Relaxed point defects in AuAg2Li3Al2Ga4O12 (C2/m)

Each is one defect in a periodic cell, named by the atoms that it adds and removes. Nearby atoms may have rearranged, and its site needn't be the most stable one. Unless it was free, the lattice is the bulk crystal's, which may come from another functional.

Zn in place of one Ga atom (Ag8Al8Au4Ga15Li12O48Zn, charge -1), loosely relaxed in r2SCAN:
96
Lattice="-10.094 0 0.0164 -5.047 8.746 0.0082 0.0274 0 -10.9623" pbc="T T T"
Ag -5.023 2.919 -10.951
Au -5.014 0.001 -10.946
Ag -2.492 1.453 -10.949
Ag -10.07 2.926 -10.941
Au -2.499 4.376 -10.95
Ag -10.067 5.823 -10.944
Ag -5.014 5.827 -10.947
Ag -12.589 7.297 -10.933
Ag -7.545 7.299 -10.942
O -7.542 1.321 -8.858
O -12.561 4.38 -8.873
O -7.446 4.455 -8.921
O -15.076 8.729 -8.881
O -10.016 8.743 -8.879
O -2.544 1.401 -8.825
O -10.211 2.968 -8.85
O -5.049 2.963 -8.835
O -10.126 5.795 -8.827
O -5.056 5.787 -8.823
O -12.639 7.323 -8.811
O -7.594 7.338 -8.819
Ga -5.897 1.479 -7.857
Zn -8.401 2.909 -7.907
Ga -3.353 2.904 -7.86
Ga -8.412 5.818 -7.859
Ga -3.359 5.838 -7.857
Ga -5.888 7.276 -7.856
Al -8.393 0.006 -7.838
Ga -10.91 1.469 -7.849
Al -10.907 4.373 -7.832
Al -5.87 4.364 -7.844
Ga -10.932 7.287 -7.848
Al -8.392 8.743 -7.834
O -9.265 1.317 -6.766
O -4.168 1.393 -6.796
O -11.755 2.977 -6.771
O -6.609 2.978 -6.765
O -4.217 4.376 -6.797
O -9.329 4.451 -6.764
O -11.759 5.781 -6.781
O -6.697 5.771 -6.784
O -14.277 7.33 -6.777
O -9.23 7.358 -6.786
O -11.803 8.739 -6.773
O -6.766 8.737 -6.792
Li -5.044 0.008 -5.489
Li 0.009 0 -5.506
Li -2.5 1.444 -5.494
Li -7.581 1.477 -5.532
Li -10.04 2.944 -5.527
Li -5.038 2.932 -5.498
Li -7.583 4.343 -5.533
Li -12.599 4.371 -5.475
Li -10.081 5.814 -5.49
Li -5.037 5.806 -5.49
Li -12.609 7.31 -5.476
Li -7.564 7.294 -5.486
O -5.89 1.394 -4.138
O -0.849 1.393 -4.146
O -8.418 2.975 -4.148
O -3.366 2.975 -4.143
O -10.886 4.371 -4.128
O -5.831 4.373 -4.137
O -8.416 5.771 -4.138
O -3.368 5.768 -4.144
O -10.941 7.35 -4.131
O -5.894 7.347 -4.142
O -13.407 8.743 -4.124
O -8.36 8.744 -4.134
Al -6.727 0.001 -3.099
Ga -9.236 1.464 -3.088
Ga -4.187 1.465 -3.088
Ga -11.755 2.906 -3.077
Ga -6.71 2.907 -3.094
Al -9.25 4.373 -3.1
Al -4.2 4.371 -3.101
Ga -11.757 5.838 -3.075
Ga -6.711 5.837 -3.09
Ga -14.282 7.281 -3.072
Ga -9.235 7.28 -3.081
Al -6.725 8.745 -3.098
O -0.046 -0.001 -2.065
O -7.53 1.414 -2.117
O -2.481 1.41 -2.119
O -10.046 2.962 -2.111
O -5.004 2.963 -2.118
O -7.618 4.371 -2.065
O -2.569 4.372 -2.057
O -10.05 5.783 -2.11
O -5.003 5.783 -2.119
O -12.574 7.336 -2.103
O -7.527 7.336 -2.114
O -10.14 8.745 -2.045
Au -10.093 0.005 0.017
Ag -7.566 1.449 0.013
Au -7.556 4.384 0.007

Zn in place of one Ga atom (Ag8Al8Au4Ga15Li12O48Zn, charge +1), loosely relaxed in r2SCAN:
96
Lattice="-10.094 0 0.0164 -5.047 8.746 0.0082 0.0274 0 -10.9623" pbc="T T T"
Ag -2.516 1.454 -10.941
Ag -5.065 2.909 -10.913
Ag -10.06 5.79 -10.9
Ag -12.587 7.278 -10.924
Ag -7.539 7.313 -10.945
O -7.445 4.483 -9.008
O -7.524 1.235 -8.896
O -10.326 2.959 -8.886
O -2.637 4.341 -8.937
O -10 8.606 -8.899
O -15.085 8.729 -8.886
O -2.614 1.401 -8.803
O -5.074 5.798 -8.841
O -12.619 7.267 -8.785
O -7.591 7.341 -8.83
O -5.239 2.906 -8.708
O -10.072 5.609 -8.686
Zn -8.462 2.841 -8.417
Ga -5.867 1.265 -7.985
Al -11.171 4.306 -7.998
Al -5.927 4.447 -7.873
Ga -8.324 5.824 -7.869
Ga -5.882 7.307 -7.867
Ga -0.854 1.442 -7.84
Ga -3.46 2.859 -7.826
Ga -3.422 5.827 -7.843
Ga -10.933 7.183 -7.813
Al -13.461 8.719 -7.815
Al -8.394 8.701 -7.829
O -9.287 1.297 -6.81
O -4.261 1.352 -6.796
O -11.77 2.989 -6.799
O -4.319 4.329 -6.795
O -11.756 5.679 -6.798
O -6.651 5.864 -6.795
O -14.266 7.316 -6.77
O -9.236 7.26 -6.774
O -11.801 8.738 -6.788
O -6.802 8.744 -6.786
O -7.143 3.335 -6.719
O -8.539 4.06 -6.699
Li -7.688 1.502 -5.523
Li -9.919 2.812 -5.53
Li -5.014 5.856 -5.457
Li -5.035 8.742 -5.472
Li -5.065 0.056 -5.442
Li -2.471 1.409 -5.44
Li -4.906 2.954 -5.37
Li -12.513 4.374 -5.425
Li -12.666 7.345 -5.414
Li -7.536 7.325 -5.447
Li -7.409 4.561 -5.268
Li -10.134 5.999 -5.349
O -5.867 1.43 -4.155
O -0.833 1.408 -4.16
O -10.857 4.41 -4.16
O -8.35 0.014 -4.142
O -3.301 0.022 -4.132
O -8.399 2.984 -4.132
O -3.348 2.995 -4.15
O -5.808 4.402 -4.134
O -8.403 5.812 -4.134
O -3.349 5.795 -4.145
O -10.93 7.376 -4.138
O -5.881 7.365 -4.128
Al -6.717 0.025 -3.108
Al -1.664 0.024 -3.094
Ga -9.22 1.485 -3.083
Ga -4.167 1.489 -3.063
Ga -11.733 2.924 -3.098
Ga -6.692 2.92 -3.09
Al -9.241 4.394 -3.112
Al -4.183 4.398 -3.092
Ga -11.744 5.865 -3.056
Ga -14.264 7.304 -3.057
Ga -9.218 7.308 -3.054
Ga -6.687 5.878 -3.047
O -5.086 0.024 -2.059
O -0.029 0.027 -2.063
O -7.512 1.429 -2.13
O -2.459 1.439 -2.113
O -10.039 2.988 -2.132
O -4.989 2.986 -2.108
O -7.603 4.395 -2.089
O -2.547 4.388 -2.078
O -10.037 5.804 -2.102
O -4.981 5.806 -2.107
O -12.558 7.363 -2.096
O -7.514 7.364 -2.096
Au -7.545 4.415 -0.065
Ag -7.565 1.415 -0.045
Ag -10.137 2.921 -0.042
Au -2.581 4.365 -0.039
Ag -5.042 5.841 0.006
Au -10.089 8.711 -0.006
Au -5.051 8.742 0.004
